Relaxed point defects in Sr2Hf7O16 (R-3)

Each is one defect in a periodic cell, named by the atoms that it adds and removes. Nearby atoms may have rearranged, and its site needn't be the most stable one. Unless it was free, the lattice is the bulk crystal's, which may come from another functional.

Hf in place of one O atom (Hf22O47Sr6, charge +4), loosely relaxed in r2SCAN:
75
Lattice="-3.1878 -1.8405 -8.8884 9.5634 -5.5215 0 0 -11.0429 0" pbc="T T T"
Hf -2.97 -12.882 -8.776
Sr -3.166 -9.145 -8.825
Hf -0.018 -7.339 -8.827
Sr 2.958 -16.274 -8.697
Sr 2.977 -9.465 -8.72
O 4.445 -7.272 -8.222
O 1.459 -12.844 -7.776
O -1.748 -7.337 -7.754
O -2.337 -3.403 -7.756
O 4.068 -14.356 -7.729
O -2.323 -11.355 -7.699
O 4.093 -11.403 -7.729
O 0.82 -8.898 -7.722
O 0.857 -5.849 -7.685
O 3.202 -9.19 -6.355
O 6.391 -14.727 -6.268
O -0.004 -11.056 -6.272
O 6.388 -11.04 -6.296
O 3.222 -5.521 -6.273
O -0.005 -3.665 -6.284
Hf 0.887 -12.873 -5.853
Hf 3.964 -7.374 -5.863
Hf 4.369 -14.861 -5.828
Hf 7.206 -12.857 -5.813
Hf 4.395 -10.86 -5.81
Hf 1.157 -9.412 -5.801
Hf 1.175 -5.322 -5.755
Hf -2.006 -3.917 -5.794
Hf -1.977 -10.852 -5.723
O -0.941 -8.884 -5.268
O 5.421 -8.833 -5.292
O 1.811 -7.435 -5.251
O -1.446 -1.902 -5.265
O 2.247 -14.413 -5.246
O 4.985 -12.931 -5.235
O 2.373 -11.25 -5.22
O -0.836 -5.774 -5.2
O 5.542 -5.763 -5.155
O 0.866 -12.679 -3.681
O 4.656 -10.963 -3.65
O 3.943 -7.19 -3.744
O 7.223 -12.69 -3.643
O 0.976 -9.468 -3.638
O 7.338 -9.509 -3.649
O 1.409 -5.468 -3.614
O 4.121 -3.914 -3.629
O 8.109 -16.504 -3.539
Hf -1.084 -8.92 -3.198
Hf 5.011 -5.62 -3.156
Hf -1.116 -2.1 -3.224
Hf 5.213 -13.062 -3.072
Hf 2.376 -11.042 -3.094
Hf 5.252 -9.039 -3.107
Hf 1.955 -7.595 -3.062
Hf 2.005 -3.43 -3.074
Hf -0.819 -5.531 -3.041
O 3.201 -12.84 -2.596
O 3.221 -9.216 -2.588
O 6.421 -7.158 -2.638
O 6.455 -14.898 -2.544
O -0.006 -7.38 -2.479
O 0.007 -3.691 -2.547
Hf 7.325 -5.465 -1.448
O 5.502 -12.525 -1.171
O 5.569 -9.512 -1.198
O 2.403 -6.98 -1.192
O 8.691 -6.924 -1.239
O 2.408 -4.001 -1.166
O 8.142 -11.057 -1.133
O 1.773 -11.035 -1.114
O 5.122 -5.53 -1.075
Sr 3.185 -12.878 -0.001
Hf 6.401 -11.023 -0.026
Sr 3.178 -9.187 -0.016
Sr 0.003 -3.692 -0.014

Hf in place of one O atom (Hf22O47Sr6, charge +6), loosely relaxed in r2SCAN:
75
Lattice="-3.1878 -1.8405 -8.8884 9.5634 -5.5215 0 0 -11.0429 0" pbc="T T T"
Sr 3.135 -9.255 -8.857
Sr -0.01 -11.082 -8.756
Sr 6.325 -11.082 -8.812
Hf -0.026 -7.446 -8.829
Sr -0.036 -3.715 -8.829
O 4.2 -14.646 -7.679
O 1.468 -12.966 -7.669
O 4.064 -11.478 -7.696
O 0.853 -8.921 -7.705
O 0.888 -5.949 -7.697
O -2.37 -3.353 -7.748
O -2.41 -11.366 -7.603
O -1.744 -7.513 -7.628
O 4.645 -7.259 -7.622
Hf 5.249 -16.42 -7.13
O 6.395 -11.115 -6.264
O 3.111 -9.312 -6.262
O -0.077 -3.755 -6.323
O 0.038 -11.038 -6.212
O 3.36 -5.467 -6.121
O 6.23 -14.912 -6.004
Hf 0.767 -12.926 -5.79
Hf 4.351 -10.902 -5.79
Hf 1.117 -9.322 -5.784
Hf 1.127 -5.398 -5.799
Hf -2.06 -3.922 -5.836
Hf 7.226 -12.921 -5.726
Hf 3.948 -7.552 -5.651
Hf 3.899 -14.428 -5.613
Hf -1.853 -10.913 -5.537
O 5.39 -9.011 -5.255
O 1.789 -7.383 -5.282
O 2.465 -11.69 -5.239
O 5.671 -6.193 -5.235
O -0.836 -5.88 -5.186
O -1.361 -1.925 -5.157
O 5.024 -12.855 -5.091
O 1.995 -3.444 -5.105
O -0.934 -8.944 -5.01
O 4.088 -4.11 -3.716
O 0.781 -12.644 -3.562
O 7.314 -9.575 -3.648
O 1.522 -9.427 -3.617
O 1.354 -5.516 -3.573
O 7.774 -16.488 -3.477
O 7.168 -12.658 -3.52
O 4.316 -10.835 -3.489
O 3.967 -7.526 -3.541
Hf 2.263 -11.289 -3.151
Hf 5.401 -9.093 -3.092
Hf 1.922 -7.44 -3.08
Hf -0.889 -5.585 -3.052
Hf 5.481 -5.594 -3.064
Hf 8.367 -7.608 -3.015
Hf 8.223 -14.497 -2.878
Hf 5.172 -13.064 -2.95
Hf 1.938 -3.591 -2.914
O -0.043 -7.437 -2.575
O 6.379 -7.389 -2.56
O 6.246 -14.77 -2.524
O 3.171 -13.03 -2.529
O -0.06 -3.733 -2.511
O 1.767 -10.982 -1.168
O 2.361 -7.178 -1.153
O 4.84 -5.625 -1.187
O 5.454 -12.589 -1.057
O 8.06 -11.105 -1.13
O 5.412 -9.584 -1.122
O 8.641 -7.044 -1.084
O 2.243 -4.098 -1.029
O 8.58 -14.934 -0.864
Sr 0.112 -7.162 -0.16
Sr 6.08 -3.761 -0.11
Hf 0.068 -0.119 -0.103
Hf 6.329 -11.037 -0.007

Hf in place of one O atom (Hf22O47Sr6, charge -2), loosely relaxed in r2SCAN:
75
Lattice="-3.1878 -1.8405 -8.8884 9.5634 -5.5215 0 0 -11.0429 0" pbc="T T T"
Hf 3.17 -12.894 -8.859
Sr 6.375 -11.057 -8.856
Sr -0.026 -11.038 -8.877
Sr 3.192 -16.516 -8.783
Hf -0.019 -7.344 -8.845
O 4.127 -11.393 -7.76
O -2.297 -11.337 -7.8
O 0.739 -8.921 -7.76
O 4.551 -7.359 -7.842
O 3.954 -14.394 -7.712
O 1.427 -12.793 -7.726
O -1.737 -7.262 -7.72
O 0.967 -5.918 -7.693
O -2.302 -3.357 -7.732
O 6.299 -14.61 -6.678
O 3.039 -9.305 -6.474
O 0.133 -3.737 -6.461
O 6.377 -11.052 -6.251
O -0.042 -11.044 -6.244
O 3.254 -5.496 -6.188
Hf 3.825 -7.447 -5.97
Hf -2.06 -10.533 -5.934
Hf -1.846 -3.984 -5.892
Hf 0.871 -12.873 -5.789
Hf 7.117 -12.91 -5.779
Hf 4.337 -10.861 -5.821
Hf 1.111 -9.435 -5.819
Hf 1.248 -5.315 -5.777
Hf 4.444 -14.889 -5.725
O 5.154 -8.999 -5.291
O -0.919 -8.745 -5.284
O 2.216 -14.389 -5.165
O 4.899 -12.904 -5.246
O 2.345 -11.33 -5.217
O 1.738 -7.45 -5.248
O -0.771 -5.741 -5.202
O -1.107 -2.097 -5.2
Hf 6.356 -7.274 -4.716
O 4.117 -7.148 -3.791
O 7.77 -16.569 -3.73
O 0.949 -9.559 -3.686
O 7.271 -9.415 -3.731
O 7.163 -12.493 -3.636
O 4.529 -10.98 -3.605
O 1.47 -5.452 -3.63
O 4.101 -4.001 -3.554
O 0.892 -12.621 -3.539
Hf 8.317 -14.546 -3.177
Hf 5.234 -13.1 -3.091
Hf 2.358 -11.066 -3.06
Hf 2.011 -7.524 -3.114
Hf -0.874 -5.54 -3.089
Hf 5.129 -9.032 -3.034
Hf 8.467 -7.555 -2.999
Hf 5.597 -5.29 -2.975
Hf 2.037 -3.465 -3.03
O -0.02 -7.368 -2.706
O 3.222 -12.888 -2.585
O 0.001 -3.733 -2.563
O 3.123 -9.171 -2.519
O 6.366 -7.296 -2.534
O 6.457 -14.627 -2.259
O 8.795 -15.089 -1.224
O 8.096 -11.079 -1.162
O 2.255 -6.959 -1.192
O 5.456 -12.493 -1.135
O 1.771 -11.095 -1.12
O 5.485 -9.508 -1.099
O 8.707 -7.067 -1.064
O 4.91 -5.507 -1.063
O 2.32 -3.944 -1.088
Sr -0.026 -7.37 -0.15
Sr 6.329 -7.37 -0.056
Sr 3.224 -12.871 -0.028
Hf 0.003 -11.018 -0.005

Hf in place of one O atom (Hf22O47Sr6, charge -4), loosely relaxed in r2SCAN:
75
Lattice="-3.1878 -1.8405 -8.8884 9.5634 -5.5215 0 0 -11.0429 0" pbc="T T T"
Hf 3.172 -12.895 -8.852
Sr 6.371 -11.087 -8.866
Hf -0.02 -7.354 -8.851
Sr 3.172 -16.496 -8.805
Hf 6.391 -7.325 -8.679
O -2.215 -11.132 -7.974
O 4.402 -7.355 -7.962
O -2.185 -3.522 -7.924
O 4.127 -11.391 -7.751
O 0.74 -8.932 -7.761
O 3.933 -14.397 -7.707
O 1.433 -12.778 -7.715
O -1.744 -7.281 -7.721
O 0.964 -5.922 -7.701
O 6.258 -14.601 -6.692
O 3.037 -9.304 -6.482
O 0.151 -3.713 -6.506
O -0.075 -11.073 -6.227
O 6.374 -11.031 -6.246
O 3.256 -5.499 -6.192
Hf -2.125 -10.592 -6.016
Hf 3.903 -7.437 -6.047
Hf -1.875 -3.905 -6.017
Hf 0.88 -12.871 -5.76
Hf 7.106 -12.923 -5.763
Hf 4.328 -10.861 -5.792
Hf 1.1 -9.445 -5.812
Hf 1.234 -5.307 -5.784
Hf 4.449 -14.892 -5.701
O -0.919 -8.749 -5.29
O 1.736 -7.459 -5.257
O 4.87 -12.884 -5.244
O 2.329 -11.326 -5.198
O 5.084 -9.029 -5.187
O -0.756 -5.721 -5.205
O 2.205 -14.39 -5.143
O -1.009 -2.193 -5.034
Hf 6.375 -7.277 -4.745
O 4.148 -7.11 -3.79
O 7.75 -16.576 -3.744
O 0.949 -9.567 -3.679
O 7.237 -9.436 -3.695
O 7.15 -12.471 -3.637
O 4.508 -11.001 -3.565
O 1.485 -5.442 -3.642
O 0.917 -12.606 -3.47
O 4.1 -3.993 -3.548
Hf 8.33 -14.583 -3.155
Hf 5.241 -13.11 -3.108
Hf 2.018 -7.508 -3.144
Hf -0.912 -5.516 -3.124
Hf 2.352 -11.066 -2.994
Hf 5.136 -9.035 -3.025
Hf 5.605 -5.301 -3.012
Hf 2.033 -3.457 -3.016
Hf 8.472 -7.553 -2.92
O -0.024 -7.36 -2.732
O 3.234 -12.902 -2.563
O 3.122 -9.146 -2.527
O 6.384 -7.308 -2.512
O 0.002 -3.739 -2.542
O 6.457 -14.635 -2.253
O 8.791 -15.101 -1.199
O 8.081 -11.076 -1.169
O 2.258 -6.939 -1.212
O 5.475 -12.497 -1.135
O 1.808 -11.07 -1.067
O 5.479 -9.515 -1.08
O 4.888 -5.509 -1.085
O 2.323 -3.962 -1.087
O 8.728 -7.048 -1.001
Sr -0.027 -7.354 -0.192
Sr 6.318 -7.375 -0.07
Sr 3.252 -12.885 -0.05
Sr 3.189 -9.19 -0.01

Hf in place of one O atom (Hf22O47Sr6, charge +3, atomic moments summing to 0.9 μB), loosely relaxed in r2SCAN:
75
Lattice="-3.1878 -1.8405 -8.8884 9.5634 -5.5215 0 0 -11.0429 0" pbc="T T T"
Hf 3.208 -12.889 -8.868
Sr 0.033 -11.041 -8.886
Sr 6.369 -11.037 -8.854
Sr 3.176 -9.232 -8.869
Hf -0.005 -7.378 -8.822
Sr -0.003 -3.669 -8.84
O 4.163 -14.569 -7.772
O 1.502 -12.906 -7.683
O 4.124 -11.451 -7.702
O 0.844 -8.891 -7.705
O -1.746 -7.379 -7.694
O 4.658 -7.307 -7.693
O 0.896 -5.881 -7.709
O -2.339 -3.357 -7.749
O -2.349 -11.405 -7.641
Hf 5.263 -16.426 -7.274
O 3.168 -9.258 -6.355
O 0.045 -11.05 -6.309
O 6.418 -11.041 -6.27
O 3.269 -5.545 -6.286
O -0.015 -3.706 -6.293
O 6.344 -14.869 -6.206
Hf 0.827 -12.889 -5.775
Hf 7.237 -12.888 -5.763
Hf 4.409 -10.854 -5.79
Hf 1.181 -9.418 -5.782
Hf 1.188 -5.36 -5.785
Hf -2.012 -3.89 -5.808
Hf 3.934 -7.478 -5.717
Hf 4.134 -14.653 -5.644
Hf -1.831 -10.847 -5.648
O 2.143 -14.42 -5.177
O 5.063 -12.888 -5.217
O 2.385 -11.319 -5.2
O -0.955 -8.897 -5.161
O 5.372 -8.923 -5.21
O 1.8 -7.459 -5.213
O -0.808 -5.823 -5.231
O -1.352 -1.898 -5.209
O 7.352 -9.53 -3.668
O 4.05 -7.017 -3.694
O 7.746 -16.492 -3.588
O 0.822 -12.621 -3.606
O 7.238 -12.633 -3.6
O 4.62 -10.992 -3.607
O 0.946 -9.553 -3.597
O 1.403 -5.453 -3.628
O 4.139 -4.017 -3.616
Hf 2.377 -11.061 -3.091
Hf 8.378 -7.59 -3.072
Hf 2.018 -7.539 -3.059
Hf -0.836 -5.532 -3.09
Hf 8.4 -14.499 -2.987
Hf 5.208 -13.019 -3.028
Hf 5.254 -9.039 -3.044
Hf 5.503 -5.546 -3.025
Hf 1.994 -3.491 -2.984
O 6.368 -14.72 -2.569
O 3.19 -12.895 -2.586
O 3.227 -9.176 -2.627
O 0.027 -7.361 -2.589
O 6.374 -7.377 -2.591
O -0.011 -3.689 -2.534
O 8.111 -11.056 -1.159
O 5.464 -12.538 -1.108
O 1.783 -11.041 -1.125
O 5.542 -9.55 -1.104
O 2.345 -7.017 -1.145
O 8.654 -7.033 -1.129
O 4.922 -5.576 -1.137
O 2.323 -3.998 -1.076
O 8.658 -14.931 -0.923
Sr 0.117 -7.105 -0.173
Sr 6.111 -3.67 -0.164
Hf 0.073 -0.114 -0.101

Hf in place of one O atom (Hf22O47Sr6, charge +1, atomic moments summing to 0.8 μB), loosely relaxed in r2SCAN:
75
Lattice="-3.1878 -1.8405 -8.8884 9.5634 -5.5215 0 0 -11.0429 0" pbc="T T T"
Hf 3.214 -12.905 -8.858
Sr 0.023 -11.048 -8.877
Sr 6.369 -11.033 -8.86
Sr 3.176 -9.22 -8.873
Hf -0.002 -7.362 -8.844
Sr -0.005 -3.672 -8.846
O 4.13 -14.55 -7.757
O 4.586 -7.421 -7.761
O 1.494 -12.904 -7.69
O 4.126 -11.456 -7.696
O -2.231 -11.399 -7.714
O 0.834 -8.878 -7.714
O -1.741 -7.331 -7.712
O 0.89 -5.87 -7.72
O -2.341 -3.361 -7.735
Hf 5.317 -16.559 -7.118
O 3.143 -9.289 -6.353
O 6.37 -14.766 -6.268
O 0.072 -11.049 -6.304
O 6.411 -11.034 -6.268
O 3.228 -5.534 -6.275
O -0.011 -3.702 -6.318
Hf 0.819 -12.884 -5.772
Hf 7.227 -12.89 -5.776
Hf 4.402 -10.855 -5.777
Hf 1.172 -9.416 -5.786
Hf 1.207 -5.353 -5.786
Hf -2.002 -3.89 -5.803
Hf 4.152 -14.654 -5.68
Hf -1.865 -10.809 -5.693
Hf 3.922 -7.469 -5.73
O 5.063 -12.867 -5.185
O 2.395 -11.349 -5.185
O -0.94 -8.863 -5.174
O 5.362 -8.929 -5.201
O 1.762 -7.45 -5.212
O -0.813 -5.786 -5.217
O 2.125 -3.373 -5.162
O -1.345 -1.905 -5.212
O 7.343 -9.526 -3.653
O 4.037 -7.037 -3.668
O 7.769 -16.49 -3.595
O 0.824 -12.62 -3.6
O 7.236 -12.626 -3.597
O 4.611 -10.978 -3.588
O 0.958 -9.549 -3.608
O 1.412 -5.456 -3.615
O 4.127 -3.993 -3.606
Hf 2.376 -11.06 -3.074
Hf 8.376 -7.575 -3.069
Hf 2.016 -7.54 -3.056
Hf -0.831 -5.538 -3.081
Hf 5.511 -5.532 -3.077
Hf 8.404 -14.509 -3.002
Hf 5.208 -13.036 -3.028
Hf 5.24 -9.022 -3.045
Hf 1.997 -3.479 -3.002
O 6.373 -14.72 -2.574
O 3.195 -12.89 -2.581
O 3.217 -9.178 -2.593
O 0.025 -7.362 -2.58
O 6.371 -7.363 -2.598
O -0.011 -3.693 -2.548
O 4.913 -5.557 -1.155
O 5.47 -12.548 -1.104
O 1.776 -11.071 -1.136
O 8.12 -11.065 -1.144
O 5.553 -9.552 -1.11
O 8.671 -7.05 -1.142
O 2.327 -7.016 -1.137
O 2.316 -3.983 -1.086
O 8.678 -14.969 -1.006
Sr 0.088 -7.185 -0.088
Sr 6.195 -3.688 -0.111
Hf 0.042 -0.073 -0.066

Hf in place of one O atom (Hf22O47Sr6, charge +5, atomic moments summing to 0.9 μB), loosely relaxed in r2SCAN:
75
Lattice="-3.1878 -1.8405 -8.8884 9.5634 -5.5215 0 0 -11.0429 0" pbc="T T T"
Hf 3.15 -12.903 -8.876
Sr 3.142 -9.261 -8.852
Sr -0.012 -11.085 -8.752
Sr 6.338 -11.08 -8.821
Hf -0.014 -7.464 -8.815
Sr -0.043 -3.721 -8.831
O 4.164 -14.618 -7.742
O 1.459 -12.958 -7.671
O 4.062 -11.483 -7.684
O 0.856 -8.942 -7.674
O 0.86 -5.943 -7.71
O -2.365 -3.362 -7.738
O -2.393 -11.359 -7.593
O -1.737 -7.477 -7.644
O 4.641 -7.296 -7.629
Hf 5.217 -16.415 -7.143
O 6.392 -11.119 -6.26
O 3.154 -9.284 -6.312
O -0.067 -3.761 -6.319
O 0.002 -11.065 -6.244
O 3.255 -5.549 -6.195
O 6.31 -14.842 -6.049
Hf 0.768 -12.938 -5.787
Hf 4.354 -10.889 -5.781
Hf 1.185 -9.437 -5.754
Hf 1.146 -5.411 -5.808
Hf -2.053 -3.93 -5.825
Hf 7.244 -12.923 -5.731
Hf 3.928 -7.537 -5.659
Hf 4.009 -14.548 -5.637
Hf -1.862 -10.884 -5.558
O 5.399 -9.008 -5.251
O 1.776 -7.435 -5.254
O 2.327 -11.433 -5.249
O 5.64 -6.136 -5.212
O -0.838 -5.873 -5.182
O -1.363 -1.935 -5.153
O 4.97 -12.837 -5.079
O 2.044 -3.421 -5.128
O -0.904 -8.957 -4.997
O 4.087 -4.145 -3.668
O 0.794 -12.647 -3.572
O 7.313 -9.58 -3.639
O 1.358 -5.519 -3.591
O 7.776 -16.495 -3.477
O 7.164 -12.662 -3.529
O 4.285 -10.812 -3.492
O 1.465 -9.419 -3.545
O 3.962 -7.541 -3.532
Hf 2.246 -11.274 -3.12
Hf 5.397 -9.094 -3.084
Hf 1.914 -7.444 -3.079
Hf -0.884 -5.577 -3.052
Hf 5.165 -13.084 -2.966
Hf 8.375 -7.604 -3.016
Hf 5.499 -5.597 -3.048
Hf 8.243 -14.496 -2.888
Hf 1.965 -3.594 -2.946
O -0.05 -7.415 -2.556
O 6.388 -7.397 -2.554
O 6.261 -14.771 -2.524
O 3.168 -13.018 -2.535
O -0.044 -3.731 -2.528
O 4.865 -5.641 -1.163
O 5.439 -12.585 -1.073
O 8.064 -11.082 -1.13
O 1.759 -10.986 -1.145
O 5.415 -9.592 -1.123
O 2.36 -7.184 -1.144
O 8.659 -7.04 -1.087
O 2.263 -4.116 -1.055
O 8.582 -14.934 -0.875
Sr 0.108 -7.161 -0.137
Sr 6.076 -3.756 -0.102
Hf 0.047 -0.101 -0.059

Hf in place of one O atom (Hf22O47Sr6, charge -1, atomic moments summing to 0.6 μB), loosely relaxed in r2SCAN:
75
Lattice="-3.1878 -1.8405 -8.8884 9.5634 -5.5215 0 0 -11.0429 0" pbc="T T T"
Hf 6.377 -18.388 -8.882
Hf 3.175 -12.886 -8.854
Sr -0.014 -11.035 -8.887
Sr 6.37 -11.042 -8.874
Sr 3.197 -16.521 -8.835
Hf -0.014 -7.337 -8.848
O 4.539 -7.365 -7.854
O -2.28 -11.318 -7.824
O 3.989 -14.408 -7.728
O 1.437 -12.81 -7.725
O 4.129 -11.407 -7.75
O 0.729 -8.904 -7.744
O -1.751 -7.264 -7.732
O 0.955 -5.9 -7.708
O -2.306 -3.345 -7.733
O 6.32 -14.62 -6.564
O 3.038 -9.314 -6.473
O 0.126 -3.734 -6.432
O -0.013 -11.044 -6.264
O 6.376 -11.035 -6.268
O 3.24 -5.504 -6.218
Hf -2.025 -10.591 -5.964
Hf 3.822 -7.45 -5.985
Hf -1.854 -3.967 -5.891
Hf 4.392 -14.889 -5.757
Hf 0.875 -12.872 -5.788
Hf 7.156 -12.857 -5.81
Hf 4.335 -10.864 -5.812
Hf 1.114 -9.427 -5.818
Hf 1.24 -5.323 -5.789
O 5.14 -9.004 -5.275
O 2.237 -14.385 -5.18
O 4.957 -12.931 -5.222
O 2.355 -11.331 -5.203
O -0.965 -8.774 -5.246
O 1.734 -7.454 -5.242
O -0.786 -5.762 -5.217
O -1.122 -2.06 -5.216
Hf 6.343 -7.273 -4.711
O 4.118 -7.126 -3.784
O 7.748 -16.554 -3.731
O 7.168 -12.543 -3.653
O 0.929 -9.57 -3.672
O 7.275 -9.413 -3.739
O 4.542 -10.993 -3.59
O 1.459 -5.446 -3.641
O 4.119 -3.978 -3.561
O 0.891 -12.63 -3.549
Hf 8.392 -14.554 -3.123
Hf 5.2 -13.052 -3.054
Hf 2.346 -11.065 -3.053
Hf 2.025 -7.507 -3.107
Hf -0.877 -5.543 -3.092
Hf 5.13 -9.038 -3.029
Hf 8.465 -7.552 -3.008
Hf 5.554 -5.335 -2.957
Hf 2.03 -3.466 -3.034
O -0.005 -7.361 -2.68
O 3.206 -12.882 -2.566
O -0.006 -3.734 -2.569
O 3.124 -9.17 -2.536
O 6.362 -7.312 -2.528
O 6.446 -14.636 -2.391
O 8.773 -15.062 -1.194
O 8.089 -11.08 -1.171
O 2.274 -6.953 -1.189
O 5.457 -12.513 -1.121
O 1.755 -11.084 -1.12
O 5.487 -9.524 -1.099
O 8.71 -7.051 -1.077
O 2.319 -3.948 -1.098
O 4.925 -5.511 -1.048
Sr -0.014 -7.341 -0.098
Sr 3.213 -12.869 -0.011
Sr 6.335 -7.381 -0.049

Hf in place of one O atom (Hf22O47Sr6, charge -3, atomic moments summing to 0.6 μB), loosely relaxed in r2SCAN:
75
Lattice="-3.1878 -1.8405 -8.8884 9.5634 -5.5215 0 0 -11.0429 0" pbc="T T T"
Hf 3.171 -12.896 -8.854
Sr 6.375 -11.069 -8.857
Hf 6.38 -18.366 -8.806
Sr 3.176 -16.506 -8.794
Hf -0.02 -7.348 -8.846
O -2.247 -11.218 -7.903
O 4.468 -7.365 -7.91
O 4.128 -11.395 -7.756
O 0.739 -8.925 -7.76
O -2.236 -3.436 -7.829
O 3.941 -14.396 -7.709
O 1.43 -12.785 -7.72
O -1.74 -7.272 -7.72
O 0.963 -5.922 -7.695
O 6.275 -14.601 -6.683
O 3.036 -9.308 -6.474
O 0.148 -3.726 -6.479
O -0.058 -11.058 -6.237
O 6.375 -11.044 -6.25
O 3.253 -5.497 -6.193
Hf -2.096 -10.557 -5.975
Hf 3.862 -7.443 -6.008
Hf -1.856 -3.949 -5.948
Hf 0.878 -12.872 -5.773
Hf 7.11 -12.918 -5.769
Hf 4.332 -10.863 -5.806
Hf 1.105 -9.441 -5.815
Hf 1.243 -5.312 -5.779
Hf 4.447 -14.893 -5.711
O -0.919 -8.748 -5.289
O 2.214 -14.389 -5.152
O 4.884 -12.893 -5.244
O 2.337 -11.328 -5.207
O 5.109 -9.024 -5.234
O 1.739 -7.455 -5.249
O -0.765 -5.728 -5.2
O -1.048 -2.141 -5.117
Hf 6.363 -7.283 -4.71
O 4.13 -7.127 -3.787
O 7.762 -16.573 -3.738
O 0.946 -9.564 -3.683
O 7.258 -9.424 -3.715
O 7.156 -12.478 -3.634
O 4.518 -10.991 -3.581
O 1.479 -5.447 -3.635
O 0.908 -12.617 -3.505
O 4.102 -3.995 -3.545
Hf 8.321 -14.561 -3.177
Hf 5.238 -13.106 -3.1
Hf 2.013 -7.513 -3.128
Hf -0.895 -5.528 -3.105
Hf 2.354 -11.066 -3.033
Hf 5.133 -9.03 -3.033
Hf 8.47 -7.556 -2.968
Hf 5.603 -5.3 -2.999
Hf 2.038 -3.461 -3.023
O -0.023 -7.364 -2.718
O 3.227 -12.893 -2.571
O 0.002 -3.737 -2.552
O 3.122 -9.158 -2.526
O 6.38 -7.304 -2.505
O 6.46 -14.634 -2.258
O 8.798 -15.106 -1.219
O 8.086 -11.076 -1.167
O 2.257 -6.947 -1.202
O 5.465 -12.496 -1.135
O 1.778 -11.082 -1.101
O 5.482 -9.516 -1.093
O 4.898 -5.509 -1.076
O 2.321 -3.951 -1.086
O 8.726 -7.051 -1.04
Sr -0.024 -7.359 -0.169
Sr 6.321 -7.376 -0.055
Sr 3.235 -12.875 -0.036
Sr 3.179 -9.192 -0.001

Hf in place of one Sr atom (Hf22O48Sr5, charge +1, atomic moments summing to 0.6 μB), loosely relaxed in r2SCAN:
75
Lattice="-3.1878 -1.8405 -8.8884 9.5634 -5.5215 0 0 -11.0429 0" pbc="T T T"
Hf 3.199 -12.797 -8.886
Sr -0.03 -11.04 -8.841
Hf 3.188 -9.211 -8.709
O 4.064 -11.099 -7.871
O 1.103 -8.999 -7.868
O 4.397 -7.501 -7.87
O 1.447 -12.805 -7.756
O 0.937 -5.883 -7.775
O -2.38 -3.387 -7.763
O 4.026 -14.272 -7.72
O -2.395 -11.465 -7.717
O -1.627 -7.382 -7.73
O 3.185 -9.204 -6.597
O -0.001 -3.677 -6.356
O 6.379 -14.719 -6.307
O 6.363 -11.063 -6.304
O -0.018 -11.022 -6.285
O 3.212 -5.517 -6.309
Hf 4.354 -14.907 -5.796
Hf 0.822 -12.87 -5.812
Hf 7.247 -12.873 -5.803
Hf -2.023 -10.867 -5.792
Hf 4.378 -10.763 -5.764
Hf 1.228 -9.433 -5.771
Hf 3.955 -7.387 -5.767
Hf 1.191 -5.325 -5.834
Hf -2.018 -3.894 -5.822
O 2.363 -11.289 -5.272
O 5.41 -8.866 -5.276
O 1.782 -7.437 -5.287
O -0.824 -5.77 -5.261
O 2.224 -14.396 -5.246
O 4.964 -12.927 -5.226
O -0.927 -8.867 -5.242
O 5.526 -5.79 -5.233
O -1.393 -1.923 -5.243
O 0.803 -12.626 -3.666
O 7.229 -12.644 -3.658
O 7.372 -9.544 -3.663
O 1.381 -5.449 -3.677
O 4.158 -4.022 -3.655
O 7.756 -16.46 -3.647
O 4.628 -10.937 -3.628
O 0.943 -9.538 -3.628
O 3.981 -7.093 -3.608
Hf 8.383 -14.504 -3.076
Hf 5.197 -13.036 -3.092
Hf 2.339 -11.036 -3.095
Hf 5.123 -8.949 -3.081
Hf 2.017 -7.621 -3.08
Hf 8.351 -7.609 -3.084
Hf -0.804 -5.527 -3.085
Hf 5.581 -5.53 -3.079
Hf 2.048 -3.493 -3.099
O 6.366 -7.372 -2.878
O 3.19 -12.87 -2.627
O 0.014 -7.365 -2.591
O 6.345 -14.698 -2.52
O 0.038 -3.666 -2.518
O 3.176 -9.251 -2.367
O 5.473 -12.364 -1.185
O 1.581 -11.179 -1.197
O 2.492 -4.068 -1.195
O 8.689 -15.048 -1.134
O 8.125 -11.042 -1.143
O 2.307 -7.022 -1.141
O 5.606 -9.097 -1.005
O 8.268 -7.162 -1.015
O 5.248 -5.817 -1.011
Sr 6.388 -14.695 -0.002
Sr 3.185 -12.877 -0.012
Sr -0.001 -7.359 -0.002
Hf 3.249 -5.569 -0.01
Hf 9.49 -5.554 0.001
Sr 0.02 -3.697 -0.003
